Relaxed structures: Fm-3m ZrC(100) on R3m GeTe(11-20)

9 cells of ZrC(100) on 4 of GeTe(11-20), with [013] along [1-102]; the film is strained by +2.5% and +1.6% in the plane and −0.7% along its normal. The learned potential PET-MAD placed the film on the substrate, for up to three pairs of terminations. DFT then relaxed up to 6 Å on each side of the interface, with the rest of the substrate held and the rest of the film rigid, and the same atoms of each slab alone.

The strained slab of Fm-3m ZrC(100) alone (45 C and 45 Zr atoms), relaxed in r2SCAN+rVV10:
90
Lattice="4.6005 6.0019 0 -12.6775 6.0019 0 0 0 22.4" pbc="T T F"
Zr -0.785 2.621 6.621
Zr -4.113 3.288 6.621
Zr -7.442 3.955 6.621
C 1.198 3.953 6.579
C -2.13 4.62 6.579
C -5.459 5.287 6.579
Zr 3.18 5.288 6.621
C -8.787 5.954 6.579
Zr -0.149 5.955 6.621
C -12.116 6.621 6.579
Zr -3.477 6.622 6.621
Zr -6.805 7.289 6.621
C 1.834 7.288 6.579
Zr -10.134 7.956 6.621
C -1.494 7.955 6.579
C -4.823 8.621 6.579
C -8.151 9.288 6.579
Zr -6.169 10.624 6.621
C -0.785 2.62 8.851
C -4.113 3.287 8.851
C -7.441 3.954 8.851
Zr 1.198 3.955 8.874
Zr -2.131 4.622 8.874
Zr -5.459 5.288 8.874
C 3.18 5.288 8.851
Zr -8.787 5.955 8.874
C -0.149 5.955 8.851
Zr -12.116 6.622 8.874
C -3.477 6.622 8.851
C -6.805 7.289 8.851
Zr 1.834 7.289 8.874
C -10.134 7.955 8.851
Zr -1.495 7.956 8.874
Zr -4.823 8.623 8.874
Zr -8.151 9.29 8.874
C -6.169 10.623 8.851
Zr -0.785 2.621 11.201
Zr -4.113 3.288 11.201
Zr -7.441 3.955 11.201
C 1.198 3.955 11.201
C -2.131 4.622 11.201
C -5.459 5.288 11.201
Zr 3.18 5.288 11.201
C -8.788 5.955 11.201
Zr -0.149 5.955 11.201
C -12.116 6.622 11.201
Zr -3.477 6.622 11.201
Zr -6.805 7.289 11.201
C 1.834 7.289 11.201
Zr -10.134 7.956 11.201
C -1.495 7.956 11.201
C -4.823 8.623 11.201
C -8.152 9.29 11.201
Zr -6.169 10.623 11.201
C -0.788 2.619 13.541
C -4.117 3.286 13.541
C -7.445 3.953 13.541
Zr 1.196 3.956 13.506
Zr -2.132 4.623 13.506
Zr -5.46 5.29 13.506
C 3.176 5.287 13.541
Zr -8.789 5.957 13.506
C -0.152 5.954 13.541
Zr -12.117 6.624 13.506
C -3.481 6.62 13.541
C -6.809 7.287 13.541
Zr 1.832 7.29 13.506
C -10.138 7.954 13.541
Zr -1.496 7.957 13.506
Zr -4.824 8.624 13.506
Zr -8.153 9.291 13.506
C -6.173 10.622 13.541
Zr -0.788 2.62 15.775
Zr -4.117 3.287 15.775
Zr -7.445 3.954 15.775
C 1.196 3.951 15.844
C -2.133 4.618 15.844
C -5.461 5.285 15.844
Zr 3.176 5.288 15.775
C -8.789 5.952 15.844
Zr -0.152 5.955 15.775
C -12.118 6.619 15.844
Zr -3.481 6.621 15.775
Zr -6.809 7.288 15.775
C 1.832 7.286 15.844
Zr -10.138 7.955 15.775
C -1.497 7.953 15.844
C -4.825 8.62 15.844
C -8.153 9.286 15.844
Zr -6.173 10.623 15.775
